Relaxed structures: Al0.3125Ga0.6875As0.5P0.5/GaAs0.9375P0.0625 on GaAs(001)

Each layer is strained to the substrate's lattice, and an alloy is one quasirandom cell.

A superlattice of the two layers (Al9As35Ga39P13), relaxed in r2SCAN:
96
Lattice="7.9917 0 0 0 7.9917 0 0 0 33.2379" pbc="T T T"
Al 0.004 0.004 0.693
Ga 0.042 3.991 0.654
Ga 3.954 4.008 0.686
Ga 3.992 7.98 0.705
P 1.987 4 2.025
As 6.004 4 2.048
P 1.992 7.986 2.018
P 6.001 7.986 2.018
Al 1.995 1.993 3.326
Al 5.996 1.94 3.376
Ga 1.958 5.997 3.353
Al 6.037 6.05 3.399
P 0.015 6.011 4.736
As 3.983 6.008 4.748
As 0.016 1.982 4.755
As 3.979 1.982 4.753
Ga 3.992 3.998 6.141
Al 0.005 4.05 6.085
Ga 0.053 7.937 6.136
Ga 3.939 7.988 6.184
As 1.981 4.01 7.522
As 6.012 4.014 7.519
P 1.981 7.975 7.525
As 6.006 7.976 7.521
Ga 1.947 1.947 8.864
Ga 6.047 1.998 8.908
Ga 1.996 6.042 8.908
Ga 5.995 5.996 8.954
P 0.018 1.982 10.249
As 3.981 1.984 10.247
P 0.015 6.007 10.247
P 3.98 6.01 10.245
Ga 0.053 3.999 11.536
Ga 3.942 4.051 11.584
Ga 3.992 7.939 11.628
Al 0.006 7.986 11.584
P 1.982 4.012 12.929
As 6.01 4.01 12.917
P 1.983 7.975 12.927
P 6.011 7.973 12.922
Al 1.998 1.994 14.218
Al 5.993 1.952 14.248
Ga 1.941 5.996 14.271
Al 6.054 6.035 14.297
As 0.007 1.991 15.634
As 3.988 1.992 15.637
As 3.992 5.999 15.635
P 0.008 6 15.66
Ga 0.001 4.032 17.011
Ga 3.995 4 17.041
Ga 0.011 7.955 17.023
Ga 3.985 7.987 17.054
As 1.989 4.001 18.441
As 6.002 4.002 18.439
As 6.003 7.986 18.44
As 1.989 7.987 18.459
Ga 6.005 1.998 19.849
Ga 1.986 2.001 19.855
Ga 1.997 5.99 19.861
Ga 5.995 5.994 19.856
As 3.997 2 21.252
As 7.99 2 21.285
As 3.997 5.993 21.264
As 7.99 5.993 21.269
Ga 3.996 0.003 22.669
Ga 3.996 3.994 22.67
Ga 7.99 4.006 22.69
Ga -0.001 7.982 22.688
As 2.007 4.003 24.091
As 5.984 4.004 24.091
As 2.007 7.985 24.091
As 5.984 7.985 24.091
Ga 2.002 1.998 25.488
Ga 5.989 1.999 25.486
Ga 2.046 5.994 25.52
Ga 5.945 5.994 25.518
As 3.997 1.999 26.896
As 7.99 2 26.89
P 3.997 5.993 26.889
As 7.99 5.993 26.886
Ga 0 3.999 28.298
Ga 3.996 4.045 28.26
Ga 3.999 7.944 28.256
Ga 7.988 7.99 28.293
As 2.009 4.004 29.691
As 5.983 4.003 29.693
As 2.008 7.984 29.677
As 5.983 7.985 29.694
Ga 2.016 1.991 31.089
Ga 5.977 2.001 31.103
Ga 1.996 6.001 31.098
Ga 5.996 5.992 31.111
As 0.009 1.987 32.491
As 3.989 1.994 32.531
As 0.007 6.004 32.512
As 3.989 5.999 32.512
